Relaxed structures from a DFT study of gaseous Mo(CO)4(SMe2); name: tetracarbonyl(dimethyl sulfide)molybdenum

They can include metastable forms and fragments. An ion may have rearranged or come apart. Learned potentials proposed many of the starting structures.

The neutral form of Mo(CO)4(SMe2) (6 C, 6 H, 1 Mo, 4 O and 1 S atoms, singlet), relaxed in ωB97X-D3(BJ):
18
pbc="F F F"
Mo 0.678 -0.358 -1.202
C -0.478 1.166 -1.361
O -1.186 2.081 -1.411
C 1.163 -0.184 -3.121
O 1.428 -0.061 -4.234
C -0.908 -1.51 -1.777
O -1.834 -2.075 -2.142
C 2.189 0.949 -0.777
O 2.982 1.752 -0.585
C -1.475 -1.038 1.497
S 0.288 -0.854 1.211
C 0.6 0.628 2.174
H -1.668 -1.168 2.571
H -1.802 -1.936 0.956
H -2.014 -0.163 1.109
H 0.019 1.469 1.773
H 1.671 0.854 2.091
H 0.346 0.45 3.229

The cation of Mo(CO)4(SMe2) (6 C, 6 H, 1 Mo, 4 O and 1 S atoms, charge +1, doublet), relaxed in ωB97X-D3(BJ):
18
pbc="F F F"
Mo 0.652 1.196 -0.506
C 1.509 3.115 -0.552
O 1.961 4.15 -0.539
C 2.501 0.38 -0.063
O 3.507 -0.061 0.217
C -1.195 2.011 -0.959
O -2.213 2.465 -1.167
C 0.263 1.383 1.446
O 0.025 1.449 2.555
C -2.015 -1.221 -0.364
S -0.271 -1.027 -0.739
C 0.476 -2.319 0.257
H -2.206 -1.03 0.7
H -2.571 -0.507 -0.985
H -2.32 -2.242 -0.631
H 0.048 -3.285 -0.041
H 0.3 -2.134 1.325
H 1.553 -2.323 0.046

The anion of Mo(CO)4(SMe2) (6 C, 6 H, 1 Mo, 4 O and 1 S atoms, charge -1, doublet), relaxed in ωB97X-D3(BJ):
18
pbc="F F F"
Mo 0.633 -0.289 -1.237
C -0.567 1.208 -1.211
O -1.3 2.126 -1.198
C 0.991 0.036 -3.143
O 1.177 0.26 -4.271
C -0.739 -1.692 -1.73
O -1.554 -2.479 -2.013
C 2.303 0.739 -0.749
O 3.248 1.364 -0.465
C -1.479 -0.987 1.445
S 0.293 -0.839 1.188
C 0.57 0.68 2.107
H -1.71 -1.097 2.516
H -1.809 -1.881 0.9
H -1.987 -0.11 1.019
H -0.017 1.494 1.659
H 1.636 0.923 2.012
H 0.312 0.546 3.17

The neutral form of Mo(CO)3(SMe2) (5 C, 6 H, 1 Mo, 3 O and 1 S atoms, singlet), relaxed in ωB97X-D3(BJ):
16
pbc="F F F"
Mo -1.452 0.74 -0.165
C -0.828 -0.301 -1.63
O -0.398 -0.934 -2.505
C -0.331 2.131 -0.831
O 0.375 2.952 -1.25
C -2.88 1.433 -1.337
O -3.675 1.844 -2.065
C 0.175 -1.875 1.505
S 0.261 -0.079 1.49
C 1.846 0.153 0.68
H 0.249 -2.267 0.481
H -0.795 -2.16 1.937
H 0.978 -2.286 2.133
H 2.646 -0.277 1.3
H 1.829 -0.307 -0.317
H 2 1.235 0.575

The cation of Mo(CO)3(SMe2) (5 C, 6 H, 1 Mo, 3 O and 1 S atoms, charge +1, doublet), relaxed in ωB97X-D3(BJ):
16
pbc="F F F"
Mo -1.45 0.617 -0.269
C -0.484 0.047 -1.878
O 0.127 -0.25 -2.794
C -0.55 2.3 -0.665
O 0.012 3.259 -0.922
C -3.091 1.287 -1.4
O -3.935 1.667 -2.048
C 0.113 -1.859 1.702
S 0.311 -0.129 1.253
C 1.942 -0.101 0.505
H 0.206 -2.505 0.819
H -0.88 -1.977 2.158
H 0.876 -2.118 2.448
H 2.683 -0.383 1.266
H 1.988 -0.784 -0.353
H 2.131 0.931 0.179

The anion of Mo(CO)3(SMe2) (5 C, 6 H, 1 Mo, 3 O and 1 S atoms, charge -1, doublet), relaxed in ωB97X-D3(BJ):
16
pbc="F F F"
Mo -1.42 0.715 -0.285
C -0.648 -0.07 -1.831
O -0.147 -0.579 -2.768
C -0.397 2.257 -0.755
O 0.241 3.196 -1.067
C -2.961 1.317 -1.349
O -3.818 1.707 -2.041
C 0.161 -1.861 1.649
S 0.212 -0.081 1.36
C 1.854 -0.013 0.611
H 0.21 -2.397 0.69
H -0.801 -2.08 2.129
H 0.99 -2.175 2.305
H 2.624 -0.39 1.304
H 1.857 -0.587 -0.326
H 2.043 1.042 0.374
